Relaxed crystal structures

BaPtBi (P213), relaxed in r2SCAN+rVV10:
{"group": "P2_13", "cell": {"a": 7.248}, "sites": [["Ba", "4a", 0.1696, 0.1696, 0.1696], ["Pt", "4a", 0.4292, 0.4292, 0.4292], ["Bi", "4a", 0.8124, 0.8124, 0.8124]]}

Ba2PtBi2 (Immm), relaxed in PBEsol:
{"group": "Immm", "cell": {"a": 10.044, "b": 7.731, "c": 4.257}, "sites": [["Pt", "2a", 0, 0, 0], ["Ba", "4f", 0.2082, 0.5, 0], ["Bi", "4h", 0, 0.2351, 0.5]]}

BaPt2Bi2 (P21/m), relaxed in r2SCAN+rVV10:
{"group": "P2_1/m", "cell": {"a": 5.024, "b": 4.857, "c": 10.651, "beta": 92.4}, "sites": [["Ba", "2e", 0.2634, 0.25, 0.7567], ["Pt", "2e", 0.6741, 0.25, -0.0021], ["Pt", "2e", 0.2426, 0.25, 0.377], ["Bi", "2e", 0.1926, 0.25, 0.1164], ["Bi", "2e", 0.7507, 0.25, 0.4969]]}

BaPt2Bi2 (I4/mmm), relaxed in PBEsol:
{"group": "I4/mmm", "cell": {"a": 4.917, "c": 11.105}, "sites": [["Ba", "2a", 0, 0, 0], ["Pt", "4d", 0, 0.5, 0.25], ["Bi", "4e", 0, 0, 0.358]]}

BaPtBi3 (I4mm), relaxed in PBEsol:
{"group": "I4mm", "cell": {"a": 4.983, "c": 12.418}, "sites": [["Ba", "2a", 0, 0, 0], ["Pt", "2a", 0, 0, 0.6431], ["Bi", "2a", 0, 0, 0.4257], ["Bi", "4b", 0, 0.5, 0.2433]]}
